Relaxed surfaces of CaMn2F6 (P-31m)

Miller indices refer to the conventional cell with roughly a = 5.5 Å, c = 4.8 Å. A slab's termination, or an adsorbate's site, needn't be the most stable one. Unless it was free, the lattice is the bulk crystal's, which may come from another functional.

A (10-11) slab (4 Ca, 24 F and 8 Mn atoms, net moment 40 μB), relaxed in r2SCAN+rVV10:
36
Lattice="5.4741 0 0 2.7371 6.7097 0 0 0 27.6937" pbc="T T F"
F 4.313 6.133 7.598
F 0.964 2.355 7.949
Mn 5.572 0.6 8.29
F 7.299 5.408 8.522
F 3.68 1.286 8.798
Ca 2.69 3.346 8.852
Mn 5.475 6.094 9.26
F 4.611 4.181 9.723
F 0.995 0.258 10.157
F 1.805 3.111 10.875
F 6.341 5.823 11.195
Mn 5.472 3.946 11.615
F 4.527 2.06 11.888
Ca 5.465 0.007 12.158
F 3.673 4.67 12.435
Mn 2.742 2.801 12.737
F 1.868 0.909 13.074
F 6.414 3.619 13.475
F 7.272 6.451 14.219
F 3.606 2.451 14.62
Mn 2.732 0.559 14.957
F 4.538 5.4 15.259
Ca 5.483 3.353 15.536
F 0.947 1.3 15.806
Mn 2.739 6.124 16.078
F 1.87 4.247 16.499
F 3.669 0.249 16.819
F 4.479 3.102 17.537
F 3.6 5.889 17.971
Mn 2.736 3.976 18.434
Ca 2.784 0.015 18.842
F 1.794 2.074 18.896
F 6.386 4.661 19.172
Mn 5.376 2.76 19.404
F 4.51 1.005 19.745
F 3.899 3.937 20.095

A (2-1-12) slab (6 Ca, 36 F and 12 Mn atoms, net moment 60 μB), relaxed in r2SCAN+rVV10:
54
Lattice="7.2465 0 0 0 9.4815 0 0 0 26.7769" pbc="T T F"
F 0.148 0 7.68
F 2.53 1.547 8.652
F 2.53 7.934 8.652
Mn 0.565 1.517 8.945
Mn 0.565 7.965 8.945
Ca 4.052 0 9.039
F 5.676 1.621 9.218
F 5.676 7.86 9.218
F 4.765 4.741 9.516
F 0.447 3.295 10.021
F 0.447 6.187 10.021
F 0.569 0 10.402
Mn 5.588 3.185 10.589
Ca 2.173 4.741 10.588
Mn 5.588 6.297 10.589
F 3.507 3.027 11.134
F 3.507 6.455 11.134
F 3.625 0 11.216
F 5.809 4.741 12.027
F 5.729 1.689 12.118
F 5.729 7.793 12.118
Ca 7.201 0 12.56
Mn 3.67 1.571 12.607
Mn 3.67 7.911 12.607
F 1.484 4.741 12.743
F 1.544 1.602 12.799
F 1.544 7.879 12.799
F 3.695 0 14.033
F 3.635 3.138 13.978
F 3.635 6.343 13.978
Mn 1.509 3.17 14.17
Ca 5.224 4.741 14.216
Mn 1.509 6.312 14.17
F 6.616 0 14.75
F 6.697 3.052 14.659
F 6.697 6.43 14.659
F 1.672 1.714 15.643
F 1.554 4.741 15.561
F 1.672 7.767 15.643
Ca 3.006 0 16.189
Mn 6.837 1.556 16.188
Mn 6.837 7.925 16.188
F 4.609 4.741 16.375
F 4.731 1.446 16.755
F 4.731 8.036 16.755
F 0.414 0 17.26
F 6.75 3.119 17.559
F 6.75 6.362 17.559
Ca 1.127 4.741 17.738
Mn 4.614 3.224 17.832
Mn 4.614 6.257 17.832
F 2.649 3.194 18.125
F 2.649 6.288 18.125
F 5.03 4.741 19.097

A (11-20) slab (4 Ca, 24 F and 8 Mn atoms, net moment 40 μB), relaxed in r2SCAN+rVV10:
36
Lattice="4.7482 0 0 0 9.4815 0 0 0 25.1103" pbc="T T F"
F 1.58 4.741 7.437
F 1.241 1.621 7.652
F 1.241 7.861 7.652
Mn 2.268 3.144 8.418
Mn 2.268 6.338 8.418
Ca 0.095 0 8.553
F 3.468 1.659 9.34
F 3.456 4.741 9.271
F 3.468 7.823 9.34
F 1.275 3.123 10.273
F 1.275 6.358 10.273
F 1.296 0 10.405
Mn 2.425 1.596 11.184
Ca 4.714 4.741 11.172
Mn 2.425 7.886 11.184
F 3.52 0 12.027
F 3.474 3.119 12.148
F 3.474 6.362 12.148
F 1.274 1.621 12.962
F 1.274 7.86 12.962
F 1.228 4.741 13.084
Ca 0.034 0 13.938
Mn 2.323 3.145 13.926
Mn 2.323 6.337 13.926
F 3.452 4.741 14.705
F 3.474 1.617 14.837
F 3.474 7.864 14.837
F 1.292 0 15.839
F 1.28 3.082 15.77
F 1.28 6.4 15.77
Ca 4.653 4.741 16.557
Mn 2.481 1.597 16.692
Mn 2.481 7.884 16.692
F 3.507 3.12 17.458
F 3.507 6.361 17.458
F 3.168 0 17.673

A (11-22) slab (6 Ca, 36 F and 12 Mn atoms, net moment 60 μB), relaxed in r2SCAN+rVV10:
54
Lattice="7.2465 0 0 0 9.4815 0 0 0 24.5282" pbc="T T F"
F 6.778 0 7.242
F 2.211 0 7.64
F 6.029 2.411 7.575
F 6.029 7.07 7.575
Ca 4.557 0 7.901
Mn 0.691 1.59 7.875
Mn 0.691 7.891 7.875
F 1.889 3.09 8.01
F 1.889 6.391 8.01
F 4.34 4.741 9.254
F 4.224 1.53 9.413
F 4.224 7.952 9.413
Mn 5.679 3.126 9.458
Ca 2.079 4.741 9.469
Mn 5.679 6.355 9.458
F 7.03 4.741 9.619
F 7.141 1.528 9.817
F 7.141 7.953 9.817
F 2.239 0 11.122
F 2.209 3.121 11.125
F 2.209 6.36 11.125
Mn 3.627 1.577 11.416
Mn 3.627 7.905 11.416
Ca 7.243 0 11.49
F 5.094 3.091 11.496
F 5.094 6.391 11.496
F 4.992 0 11.738
F 0.187 4.741 12.79
F 0.085 1.65 13.033
Ca 5.182 4.741 13.038
F 0.085 7.832 13.033
Mn 1.552 3.164 13.112
Mn 1.552 6.318 13.112
F 2.969 1.62 13.404
F 2.94 4.741 13.406
F 2.969 7.862 13.404
F 5.285 3.213 14.711
F 5.285 6.269 14.711
F 5.395 0 14.91
Ca 3.1 0 15.059
Mn 6.746 1.615 15.07
F 0.955 3.211 15.115
F 0.955 6.27 15.115
Mn 6.746 7.867 15.07
F 0.839 0 15.274
F 3.29 1.65 16.518
F 3.29 7.831 16.518
Ca 0.622 4.741 16.627
Mn 4.488 3.15 16.653
Mn 4.488 6.331 16.653
F 2.968 4.741 16.888
F 6.396 2.33 16.953
F 6.396 7.152 16.953
F 5.647 4.741 17.286

A (10-10) slab (3 Ca, 18 F and 6 Mn atoms, net moment 30 μB), relaxed in r2SCAN+rVV10:
27
Lattice="4.7482 0 0 0 5.4741 0 0 0 27.7562" pbc="T T F"
F 1.169 1.245 7.526
F 3.579 4.229 7.526
Mn 2.374 2.737 7.657
Ca 0 0 9.058
F 3.442 1.828 9.172
F 1.306 3.646 9.172
F 1.259 0.937 10.75
F 3.489 4.537 10.75
Mn 2.374 2.737 10.757
Mn 2.374 0 12.284
F 3.478 1.794 12.262
F 1.27 3.68 12.262
F 1.281 0.861 13.878
Ca 0 2.737 13.878
F 3.467 4.613 13.878
Mn 2.374 0 15.472
F 3.478 1.794 15.494
F 1.27 3.68 15.494
F 1.259 0.937 17.007
Mn 2.374 2.737 16.999
F 3.489 4.537 17.007
F 3.442 1.828 18.584
F 1.306 3.646 18.584
Ca 0 0 18.699
Mn 2.374 2.737 20.099
F 1.169 1.245 20.23
F 3.579 4.229 20.23

A (10-11) slab (6 Ca, 36 F and 12 Mn atoms, net moment 60 μB), relaxed in r2SCAN+rVV10 with the first 18 atoms held:
54
Lattice="5.4741 0 0 2.7371 6.7097 0 0 0 34.4034" pbc="T T F"
F 7.272 6.46 14.22
F 3.595 2.46 14.626
Mn 2.737 0.564 14.965
F 4.535 5.41 15.271
Ca 5.474 3.36 15.524
F 0.94 1.31 15.777
Mn 2.737 6.157 16.083
F 1.879 4.26 16.423
F 3.677 0.26 16.829
F 4.535 3.11 17.575
F 3.595 5.82 17.981
Mn 2.737 3.924 18.32
F 1.798 2.06 18.626
Ca 2.737 0.011 18.879
F 6.414 4.67 19.132
Mn 5.474 2.807 19.438
F 4.616 0.911 19.778
F 3.677 3.62 20.184
F 4.313 6.135 7.598
F 0.962 2.356 7.949
Mn 5.572 0.601 8.29
F 7.299 5.409 8.523
F 3.68 1.288 8.8
Ca 2.689 3.346 8.849
Mn 5.475 6.095 9.259
F 4.609 4.182 9.721
F 0.995 0.259 10.158
F 1.803 3.112 10.874
F 6.342 5.823 11.195
Mn 5.469 3.947 11.612
F 4.526 2.061 11.891
Ca 5.467 0.007 12.16
F 3.671 4.669 12.437
Mn 2.738 2.8 12.736
F 1.872 0.907 13.075
F 6.408 3.62 13.47
F 4.54 6.461 20.933
F 6.339 2.464 21.329
Mn 5.473 0.57 21.667
F 7.277 5.411 21.967
Ca 2.744 3.363 22.243
F 3.685 1.309 22.512
Mn 5.479 6.134 22.792
F 4.606 4.258 23.208
F 0.934 0.258 23.53
F 1.742 3.112 24.245
F 6.339 5.898 24.682
Mn 5.473 3.985 25.144
Ca 0.048 0.024 25.555
F 4.531 2.083 25.604
F 3.649 4.671 25.881
Mn 2.64 2.77 26.114
F 1.775 1.015 26.454
F 6.635 3.945 26.805
